Relaxed point defects in NbCrSi (P-62m)

Each is one defect in a periodic cell, named by the atoms that it adds and removes. Nearby atoms may have rearranged, and its site needn't be the most stable one. Unless it was free, the lattice is the bulk crystal's, which may come from another functional.

One Nb vacancy (Cr18Nb17Si18, net moment 37.4 μB), relaxed in r2SCAN:
53
Lattice="3.2335 -5.6005 7.2931 -6.4669 0 7.2931 -3.2335 -5.6005 -7.2931" pbc="T T T"
Si -3.273 -5.601 -5.46
Cr -4.025 -6.975 -3.605
Cr -4.025 -4.226 -3.605
Nb -1.875 -7.955 -1.847
Nb -5.923 -5.601 -1.811
Si -3.123 -5.601 -1.838
Nb -1.875 -3.246 -1.847
Cr -4.027 -6.988 -0.092
Cr -4.027 -4.213 -0.092
Cr -0.797 -9.827 -0.004
Si -0.022 -7.465 -0.002
Si -0.022 -3.736 -0.002
Cr -0.797 -1.374 -0.004
Si -6.456 -7.416 0.073
Cr -8.109 -5.601 0.061
Cr -1.687 -5.601 0.134
Si -6.456 -3.785 0.073
Nb -5.109 -8.885 1.817
Nb -1.926 -7.911 1.821
Si -3.52 -5.601 1.805
Nb 0.547 -5.601 1.815
Nb -1.926 -3.29 1.821
Nb -5.109 -2.316 1.817
Cr -1.703 -5.601 3.513
Si -0.023 -7.453 3.643
Si -6.452 -7.425 3.574
Cr -8.092 -5.601 3.562
Si -6.452 -3.776 3.574
Si -0.023 -3.748 3.643
Si -3.239 -9.341 3.656
Cr -4.04 -6.989 3.694
Cr -4.04 -4.212 3.694
Si -3.239 -1.86 3.656
Nb -5.127 -8.868 5.48
Nb -1.905 -7.928 5.479
Nb -5.96 -5.601 5.464
Si -3.201 -5.601 5.452
Nb 0.528 -5.601 5.459
Nb -1.905 -3.273 5.479
Nb -5.127 -2.333 5.48
Cr -4.037 -6.978 7.246
Cr -4.037 -4.223 7.246
Si 0 -7.454 7.283
Cr -1.662 -5.601 7.315
Si 0 -3.747 7.283
Nb -5.147 -8.843 9.116
Si -3.275 -5.601 9.11
Nb 0.536 -5.601 9.124
Nb -5.147 -2.358 9.116
Cr -1.662 -5.601 10.927
Cr -4.032 -6.976 10.967
Cr -4.032 -4.225 10.967
Si -3.214 -5.601 12.785

One Cr vacancy (Cr17Nb18Si18, net moment 35 μB), relaxed in r2SCAN:
53
Lattice="3.2335 -5.6005 7.2931 -6.4669 0 7.2931 -3.2335 -5.6005 -7.2931" pbc="T T T"
Si -3.054 -5.601 -5.596
Cr -3.995 -6.952 -3.714
Cr -3.995 -4.249 -3.714
Nb -1.877 -7.908 -1.81
Nb -5.923 -5.601 -1.826
Si -3.24 -5.601 -1.849
Nb -1.877 -3.293 -1.81
Cr -0.755 -9.807 0.004
Si -3.202 -9.334 0.01
Si -6.5 -7.421 0.01
Cr -4.033 -6.981 -0.011
Cr -1.653 -5.601 0
Cr -4.033 -4.22 -0.011
Si -6.5 -3.78 0.01
Si -3.202 -1.867 0.01
Cr -0.755 -1.394 0.004
Nb -5.1 -8.87 1.82
Nb -1.875 -7.907 1.829
Nb -5.928 -5.601 1.835
Si -3.248 -5.601 1.822
Nb 0.563 -5.601 1.846
Nb -1.875 -3.294 1.829
Nb -5.1 -2.331 1.82
Si -3.204 -9.326 3.643
Cr -4.017 -6.97 3.65
Cr -8.09 -5.601 3.615
Cr -4.017 -4.231 3.65
Si -3.204 -1.875 3.643
Si -6.451 -7.471 3.656
Si 0.012 -7.464 3.673
Cr -1.639 -5.601 3.663
Si -6.451 -3.73 3.656
Si 0.012 -3.737 3.673
Nb -5.096 -8.816 5.455
Nb -1.87 -7.93 5.492
Nb -5.913 -5.601 5.472
Si -3.232 -5.601 5.486
Nb 0.603 -5.601 5.492
Nb -1.87 -3.271 5.492
Nb -5.096 -2.385 5.455
Si -6.444 -7.455 7.305
Cr -3.996 -6.974 7.324
Cr -1.631 -5.601 7.308
Cr -3.996 -4.227 7.324
Si -6.444 -3.746 7.305
Nb 0.597 -5.601 9.121
Nb -5.102 -8.816 9.16
Si -3.217 -5.601 9.165
Nb -5.102 -2.385 9.16
Cr -3.996 -6.954 11.034
Cr -1.611 -5.601 10.978
Cr -3.996 -4.247 11.034
Si -3.039 -5.601 12.905

One Si vacancy (Cr18Nb18Si17, net moment 38.1 μB), relaxed in r2SCAN:
53
Lattice="3.2335 -5.6005 7.2931 -6.4669 0 7.2931 -3.2335 -5.6005 -7.2931" pbc="T T T"
Si -3.233 -5.601 -2.003
Nb -1.886 -7.934 -1.826
Nb -5.928 -5.601 -1.826
Nb -1.886 -3.267 -1.826
Cr -4.016 -6.956 -0.086
Cr -1.668 -5.601 -0.086
Cr -4.016 -4.245 -0.086
Si -3.232 -9.321 -0.006
Si -6.457 -7.46 -0.006
Si -0.012 -7.462 -0.006
Si -6.457 -3.741 -0.006
Si -0.012 -3.739 -0.006
Si -3.232 -1.88 -0.006
Cr -0.773 -9.863 0.265
Cr -8.155 -5.601 0.265
Cr -0.773 -1.338 0.265
Nb -5.118 -8.864 1.815
Nb -1.906 -7.9 1.818
Nb -5.889 -5.601 1.818
Si -3.233 -5.601 1.789
Nb 0.535 -5.601 1.815
Nb -1.906 -3.301 1.818
Nb -5.118 -2.337 1.815
Cr -0.773 -9.862 3.372
Cr -8.154 -5.601 3.372
Cr -0.773 -1.339 3.372
Si -3.238 -9.328 3.646
Si -6.46 -7.468 3.646
Si -0.003 -7.461 3.646
Cr -4.025 -6.971 3.644
Cr -1.651 -5.601 3.644
Cr -4.025 -4.23 3.644
Si -6.46 -3.733 3.646
Si -0.003 -3.74 3.646
Si -3.238 -1.873 3.646
Nb -5.122 -8.872 5.482
Nb -1.884 -7.938 5.451
Nb -5.933 -5.601 5.451
Si -3.233 -5.601 5.471
Nb 0.544 -5.601 5.482
Nb -1.884 -3.263 5.451
Nb -5.122 -2.329 5.482
Cr -4.027 -6.975 7.294
Cr -1.646 -5.601 7.294
Cr -4.027 -4.226 7.294
Nb -5.096 -8.827 9.119
Si -3.233 -5.601 9.144
Nb 0.492 -5.601 9.119
Nb -5.096 -2.374 9.119
Cr -4.018 -6.96 11.009
Cr -1.664 -5.601 11.009
Cr -4.018 -4.241 11.009
Si -3.233 -5.601 12.927
